Relaxed structures: LuCoH3

Films of LuCoH3 with (100) faces were cut to different thicknesses. Each has the bulk's composition, and bare surfaces. Indices refer to the conventional cell of the ordered crystal (Cmcm). The in-plane lattice was held at the bulk's, and all atoms relaxed.

The (100) surface of LuCoH3 (Cmcm), 3.5 Å film, spin-polarized, relaxed in r2SCAN:
20
Lattice="4.4228 0 0 0 10.788 0 0 0 14.7657" pbc="T T F"
H 1.106 3.854 6.122
H 3.317 6.934 6.122
H 0.005 1.569 6.416
H 2.207 1.569 6.416
H 2.216 9.219 6.416
H 4.418 9.219 6.416
Lu 3.317 3.59 6.512
Lu 1.106 7.198 6.512
Co 3.317 0.783 7.218
Co 1.106 10.005 7.218
Co 1.106 4.611 7.547
Co 3.317 6.177 7.547
Lu 1.106 1.804 8.254
H 2.216 3.825 8.35
H 4.418 3.825 8.35
H 0.005 6.963 8.35
H 2.207 6.963 8.35
Lu 3.317 8.984 8.254
H 3.317 1.54 8.644
H 1.106 9.248 8.644

The (100) surface of LuCoH3 (Cmcm), 3.5 Å film, spin-polarized, relaxed in PBEsol:
20
Lattice="4.3862 0 0 0 10.6734 0 0 0 14.7657" pbc="T T F"
H 1.097 4.32 6.151
H 3.29 6.353 6.151
H 0.03 1.631 6.335
H 2.163 1.631 6.335
H 2.223 9.043 6.335
H 4.357 9.043 6.335
Lu 3.29 3.632 6.563
Lu 1.097 7.042 6.563
Co 3.29 0.78 7.048
Co 1.097 9.894 7.048
Co 1.097 4.557 7.718
Co 3.29 6.116 7.718
Lu 1.097 1.705 8.203
Lu 3.29 8.969 8.203
H 2.223 3.706 8.431
H 4.357 3.706 8.431
H 0.03 6.968 8.431
H 2.163 6.968 8.431
H 3.29 1.017 8.615
H 1.097 9.657 8.615

The (100) surface of LuCoH3 (Cmcm), 3.5 Å film, spin-polarized, relaxed in r2SCAN+rVV10:
20
Lattice="4.4035 0 0 0 10.7361 0 0 0 14.7657" pbc="T T F"
H 1.101 3.824 6.122
H 3.303 6.912 6.122
H 0.012 1.547 6.418
H 2.19 1.547 6.418
H 2.214 9.189 6.418
H 4.391 9.189 6.418
Lu 3.303 3.564 6.501
Lu 1.101 7.173 6.501
Co 3.303 0.773 7.226
Co 1.101 9.963 7.226
Co 1.101 4.595 7.539
Co 3.303 6.141 7.539
Lu 1.101 1.805 8.265
H 2.214 3.821 8.347
H 4.391 3.821 8.347
H 0.012 6.915 8.347
H 2.19 6.915 8.347
Lu 3.303 8.932 8.265
H 3.303 1.544 8.644
H 1.101 9.192 8.644

The (100) surface of LuCoH3 (Cmcm), 5.3 Å film, spin-polarized, relaxed in r2SCAN:
30
Lattice="4.4228 0 0 0 10.788 0 0 0 16.531" pbc="T T F"
H 2.218 1.961 6.289
H 4.417 1.961 6.289
H 0.006 8.827 6.289
H 2.205 8.827 6.289
H 1.106 4.637 6.458
H 3.317 6.151 6.458
Co 3.317 0.817 6.571
Lu 3.317 3.872 6.626
Lu 1.106 6.916 6.626
Co 1.106 9.971 6.571
H 3.317 0.768 8.265
Lu 1.106 1.428 8.265
H 0.013 3.328 8.265
H 2.199 3.328 8.265
Co 1.106 4.543 8.265
Co 3.317 6.245 8.265
H 2.224 7.46 8.265
H 4.41 7.46 8.265
Lu 3.317 9.36 8.265
H 1.106 10.02 8.265
Lu 3.317 3.872 9.905
Lu 1.106 6.916 9.905
Co 3.317 0.817 9.96
Co 1.106 9.971 9.96
H 1.106 4.637 10.073
H 3.317 6.151 10.073
H 2.218 1.961 10.242
H 4.417 1.961 10.242
H 0.006 8.827 10.242
H 2.205 8.827 10.242

The (100) surface of LuCoH3 (Cmcm), 5.3 Å film, spin-polarized, relaxed in PBEsol:
30
Lattice="4.3862 0 0 0 10.6734 0 0 0 16.531" pbc="T T F"
H 0.03 1.809 6.255
H 2.163 1.809 6.255
H 2.223 8.865 6.255
H 4.356 8.865 6.255
Co 3.29 0.762 6.627
Lu 3.29 3.727 6.606
H 1.097 4.605 6.575
H 3.29 6.068 6.575
Lu 1.097 6.946 6.606
Co 1.097 9.911 6.627
H 3.29 0.845 8.265
Lu 1.097 1.41 8.265
H 0.016 3.3 8.265
H 2.177 3.3 8.265
Co 1.097 4.471 8.265
Co 3.29 6.202 8.265
H 2.209 7.373 8.265
H 4.371 7.373 8.265
Lu 3.29 9.263 8.265
H 1.097 9.829 8.265
Co 3.29 0.762 9.904
Lu 3.29 3.727 9.925
Lu 1.097 6.946 9.925
Co 1.097 9.911 9.904
H 1.097 4.605 9.956
H 3.29 6.068 9.956
H 0.03 1.809 10.276
H 2.163 1.809 10.276
H 2.223 8.865 10.276
H 4.356 8.865 10.276

The (100) surface of LuCoH3 (Cmcm), 5.3 Å film, spin-polarized, relaxed in r2SCAN+rVV10:
30
Lattice="4.4035 0 0 0 10.7361 0 0 0 16.531" pbc="T T F"
H 0 1.944 6.285
H 2.202 1.944 6.285
H 0 8.792 6.285
H 2.202 8.792 6.285
H 1.101 4.61 6.46
H 3.303 6.126 6.46
Co 3.303 0.806 6.571
Lu 3.303 3.852 6.624
Lu 1.101 6.884 6.624
Co 1.101 9.93 6.571
H 3.303 0.768 8.265
Lu 1.101 1.422 8.265
H 0.009 3.307 8.265
H 2.193 3.307 8.265
Co 1.101 4.519 8.265
Co 3.303 6.217 8.265
H 2.21 7.429 8.265
H 4.395 7.429 8.265
Lu 3.303 9.314 8.265
H 1.101 9.969 8.265
Lu 3.303 3.852 9.907
Lu 1.101 6.884 9.907
Co 3.303 0.806 9.96
Co 1.101 9.93 9.96
H 1.101 4.61 10.071
H 3.303 6.126 10.071
H 0 1.944 10.246
H 2.202 1.944 10.246
H 0 8.792 10.246
H 2.202 8.792 10.246

The (100) surface of LuCoH3 (Cmcm), 7.1 Å film, relaxed in r2SCAN:
40
Lattice="4.4228 0 0 0 10.788 0 0 0 18.2963" pbc="T T F"
H 0 1.936 6.263
H 2.212 1.936 6.263
H 0 8.852 6.263
H 2.211 8.852 6.263
H 1.106 4.618 6.479
H 3.317 6.17 6.479
Lu 3.317 3.848 6.636
Lu 1.106 6.94 6.636
Co 3.317 0.897 6.69
Co 1.106 9.891 6.69
Lu 1.106 1.402 8.146
Lu 3.317 9.386 8.146
Co 1.106 4.53 8.176
Co 3.317 6.258 8.176
H 3.317 0.864 8.348
H 0.04 3.415 8.308
H 2.171 3.415 8.308
H 2.251 7.373 8.308
H 4.383 7.373 8.308
H 1.106 9.924 8.348
H 1.106 4.53 9.949
H 3.317 6.258 9.949
H 2.251 1.979 9.988
H 4.383 1.979 9.988
H 0.04 8.809 9.988
H 2.171 8.809 9.988
Co 3.317 0.864 10.121
Lu 3.317 3.992 10.15
Lu 1.106 6.796 10.15
Co 1.106 9.924 10.121
Co 1.106 4.497 11.607
Co 3.317 6.291 11.607
Lu 1.106 1.546 11.66
Lu 3.317 9.242 11.66
H 3.317 0.776 11.818
H 1.106 10.012 11.818
H 0 3.458 12.034
H 2.211 3.458 12.034
H 0 7.33 12.034
H 2.212 7.33 12.034

The (100) surface of LuCoH3 (Cmcm), 7.1 Å film, relaxed in PBEsol:
40
Lattice="4.3862 0 0 0 10.6734 0 0 0 18.2963" pbc="T T F"
H 0.031 1.851 6.255
H 2.162 1.851 6.255
H 2.224 8.823 6.255
H 4.355 8.823 6.255
H 1.097 4.572 6.467
H 3.29 6.102 6.467
Lu 3.29 3.772 6.607
Lu 1.097 6.902 6.607
Co 3.29 0.848 6.719
Co 1.097 9.825 6.719
Co 1.097 4.487 8.146
Co 3.29 6.186 8.146
Lu 1.097 1.411 8.18
Lu 3.29 9.262 8.18
H 0.024 3.373 8.299
H 2.169 3.373 8.299
H 2.217 7.301 8.299
H 4.362 7.301 8.299
H 3.29 0.829 8.388
H 1.097 9.844 8.388
H 1.097 4.508 9.908
H 3.29 6.166 9.908
H 2.217 1.964 9.997
H 4.362 1.964 9.997
H 0.024 8.71 9.997
H 2.169 8.71 9.997
Co 3.29 0.85 10.15
Lu 3.29 3.925 10.116
Lu 1.097 6.748 10.116
Co 1.097 9.824 10.15
Co 1.097 4.489 11.578
Co 3.29 6.185 11.578
Lu 1.097 1.565 11.689
Lu 3.29 9.108 11.689
H 3.29 0.765 11.83
H 1.097 9.909 11.83
H 2.224 3.486 12.041
H 4.355 3.486 12.041
H 0.031 7.187 12.041
H 2.162 7.187 12.041

The (100) surface of LuCoH3 (Cmcm), 7.1 Å film, relaxed in r2SCAN+rVV10:
40
Lattice="4.4035 0 0 0 10.7361 0 0 0 18.2963" pbc="T T F"
H 0.006 1.917 6.261
H 2.195 1.917 6.261
H 2.208 8.819 6.261
H 4.397 8.819 6.261
H 1.101 4.593 6.477
H 3.303 6.143 6.477
Lu 3.303 3.827 6.628
Lu 1.101 6.909 6.628
Co 3.303 0.884 6.695
Co 1.101 9.852 6.695
Lu 1.101 1.4 8.158
Co 1.101 4.509 8.176
Co 3.303 6.228 8.176
Lu 3.303 9.336 8.158
H 0.035 3.394 8.305
H 2.167 3.394 8.305
H 2.237 7.342 8.305
H 4.368 7.342 8.305
H 3.303 0.859 8.354
H 1.101 9.878 8.354
H 1.101 4.509 9.943
H 3.303 6.227 9.943
H 2.237 1.974 9.992
H 4.368 1.974 9.992
H 0.035 8.762 9.992
H 2.167 8.762 9.992
Co 3.303 0.86 10.121
Lu 3.303 3.968 10.139
Lu 1.101 6.768 10.139
Co 1.101 9.877 10.121
Co 1.101 4.484 11.601
Co 3.303 6.252 11.601
Lu 1.101 1.541 11.668
Lu 3.303 9.195 11.668
H 3.303 0.775 11.82
H 1.101 9.961 11.82
H 2.208 3.451 12.035
H 4.397 3.451 12.035
H 0.006 7.285 12.035
H 2.195 7.285 12.035
